Relaxed surfaces of TaVNiB2 (Imm2)

Miller indices refer to the conventional cell with roughly a = 3.1 Å, b = 4.5 Å, c = 7.1 Å. A slab's termination, or an adsorbate's site, needn't be the most stable one. Unless it was free, the lattice is the bulk crystal's, which may come from another functional.

A (112) slab (12 B, 6 Ni, 6 Ta and 6 V atoms), relaxed in r2SCAN with the first 10 atoms held:
30
Lattice="4.4966 0 0 -1.1789 5.4018 0 0 0 26.19" pbc="T T F"
B 1.316 0.923 11.636
Ta 3.34 4.368 11.892
Ni 1.126 2.961 12.087
V 3.418 1.556 12.275
B 1.039 5.021 12.461
B 2.426 3.014 13.729
Ta 1.132 1.057 13.985
Ni 2.236 5.051 14.18
V 0.032 3.646 14.368
B 3.328 1.71 14.554
B 2.229 2.219 7.551
Ta 1.103 0.203 7.763
Ni 2.234 4.194 7.914
B 3.288 0.901 8.052
V 0.042 2.759 8.129
B 3.531 4.236 9.545
Ta 2.237 2.278 9.842
Ni -0.002 0.862 9.967
V 1.135 4.875 10.156
B -0.059 2.931 10.367
B -0.982 5.109 15.841
Ta 2.235 3.14 16.099
Ni 0.062 1.741 16.29
V 2.334 0.327 16.403
B -0.059 3.813 16.631
B 1.351 1.803 18.118
Ta -1.133 5.248 18.167
Ni 1.132 3.845 18.34
V 3.474 2.385 18.399
B 2.347 0.493 18.623

A (011) slab (8 B, 4 Ni, 4 Ta and 4 V atoms), relaxed in r2SCAN with the first 7 atoms held:
20
Lattice="3.1597 0 0 1.5798 4.2099 0 0 0 29.0652" pbc="T T F"
B 1.58 1.768 12.777
Ta 3.16 3.52 12.838
Ni 3.16 1.082 13.971
B 1.58 0.286 15.094
V 1.58 2.844 15.098
B 3.16 3.533 16.6
Ta 3.16 1.075 16.66
B 3.16 0.88 7.541
V 3.16 3.61 7.559
Ta 1.58 1.762 8.973
B 1.58 4.207 9.048
Ni 3.16 3.523 10.164
V 3.16 1.081 11.276
B 1.58 2.734 11.266
Ni 1.58 2.844 17.801
V 1.58 0.387 18.885
B 3.16 2.067 18.935
B 3.16 1.055 20.381
Ta 1.58 2.862 20.461
Ni 1.58 0.473 21.554

A (010) slab (12 B, 6 Ni, 6 Ta and 6 V atoms), relaxed in r2SCAN:
30
Lattice="3.1597 0 0 0 7.0928 0 0 0 28.0298" pbc="T T F"
B 0 3.409 7.649
Ta 1.58 4.955 8.322
Ni 0 0.023 8.374
V 1.58 2.141 8.391
B 0 3.535 9.359
B 1.58 7.02 9.642
Ta 0 1.434 10.621
Ni 1.58 3.548 10.634
V 0 5.611 10.599
B 1.58 7.001 11.46
B 0 3.478 11.988
V 1.58 2.084 12.882
Ta 1.58 4.992 12.883
Ni 0 7.088 12.874
B 0 3.48 13.773
B 1.58 7.027 14.256
Ta 0 1.445 15.146
V 0 5.631 15.148
Ni 1.58 3.541 15.156
B 1.58 7.025 16.042
B 0 3.455 16.569
Ni 0 0.001 17.396
V 1.58 2.065 17.431
Ta 1.58 4.98 17.408
B 0 3.474 18.388
B 1.58 7.082 18.671
V 0 5.688 19.638
Ta 0 1.408 19.708
Ni 1.58 3.569 19.656
B 1.58 6.956 20.381

A (121) slab (12 B, 6 Ni, 6 Ta and 6 V atoms), relaxed in r2SCAN with the first 10 atoms held:
30
Lattice="4.4966 0 0 -0.0126 6.3392 0 0 0 24.5466" pbc="T T F"
V 3.474 0.75 11.017
B 3.371 4.811 11.177
Ni 0.072 3.103 11.383
B 1.372 1.469 11.556
Ta 1.176 5.463 11.746
V 2.364 3.11 12.801
B 2.274 0.832 12.961
Ni 3.458 5.463 13.167
B 0.262 3.83 13.339
Ta 0.078 1.484 13.529
V 1.173 2.351 7.589
B 1.115 0.096 7.697
Ni 2.244 4.71 7.877
B 3.514 3.011 7.97
Ta 3.385 0.714 8.175
V 0.07 4.694 9.141
B 4.438 2.417 9.4
Ni 1.17 0.74 9.65
B 2.484 5.465 9.776
Ta 2.268 3.083 9.969
V 1.281 5.495 14.591
B 1.167 3.177 14.74
Ni 2.375 1.469 14.903
B 3.674 6.203 15.125
Ta 3.473 3.861 15.403
V 0.193 1.503 16.305
B 0.107 5.651 16.535
Ni 1.262 3.846 16.693
B 2.43 2.15 16.836
Ta 2.362 6.206 17.015

A (013) slab (12 B, 6 Ni, 6 Ta and 6 V atoms), relaxed in r2SCAN with the first 10 atoms held:
30
Lattice="3.1597 0 0 1.5798 7.6742 0 0 0 26.6542" pbc="T T F"
B 1.58 0.441 11.643
V 1.58 4.242 12.095
Ni 1.58 6.927 12.337
Ta 3.16 1.931 12.568
B 3.16 5.677 12.914
B 3.16 4.092 13.74
V 1.58 0.219 14.191
Ni 1.58 2.903 14.434
Ta 1.58 5.582 14.665
B 3.16 1.653 15.011
B 3.16 0.815 7.801
V 3.16 4.639 8.024
Ni 3.16 7.308 8.077
Ta 1.58 2.332 8.339
B 1.58 6.051 8.719
B 1.58 4.466 9.569
V 3.16 0.564 10.013
Ni 3.16 3.26 10.227
Ta 3.16 5.954 10.481
B 1.58 2.022 10.791
B 3.16 0.071 15.839
V 3.16 3.865 16.296
Ni 3.16 6.545 16.542
Ta 1.58 1.584 16.746
B 1.58 5.293 17.117
B 1.58 3.71 17.945
V 1.58 7.45 18.384
Ni 3.16 2.425 18.701
Ta 3.16 5.224 18.802
B 1.58 1.07 18.987

A (114) slab (16 B, 8 Ni, 8 Ta and 8 V atoms), relaxed in r2SCAN with the first 16 atoms held:
40
Lattice="5.5289 0 0 -0.8469 6.2824 0 0 0 26.0744" pbc="T T F"
Ni 1.918 0.279 10.847
B 5.415 0.737 11.081
Ta 4.738 4.676 11.306
V 1.973 4.311 11.841
B 2.143 2.035 11.968
Ni 0.112 2.419 12.31
B 3.61 2.878 12.544
Ta 3.779 0.534 12.77
V 1.015 0.168 13.305
B 0.337 4.175 13.432
Ni 3.835 4.559 13.774
B 1.804 5.018 14.008
Ta 1.973 2.675 14.233
V 4.738 2.309 14.768
B 4.907 0.033 14.895
Ni 2.876 0.417 15.238
V 1.006 4.013 7.633
B 1.094 1.796 7.746
Ni 4.648 2.324 7.998
B 2.579 2.646 8.146
Ta 2.794 0.412 8.417
V 0.121 0.083 8.934
B 4.932 4.089 9.06
Ni 2.945 4.416 9.205
B 0.875 4.885 9.645
Ta 1.009 2.562 9.92
V 3.757 2.163 10.341
B 3.1 6.144 10.48
B 0.842 0.899 15.495
Ta 0.174 4.818 15.711
V 2.929 4.432 16.14
B 3.072 2.157 16.333
Ni 1.019 2.586 16.838
B 4.521 2.999 16.857
Ta 4.714 0.652 17.185
V 2.064 0.287 17.57
B 1.351 4.432 17.835
Ni 4.807 4.644 18.101
B 2.791 5.2 18.271
Ta 2.921 2.9 18.46
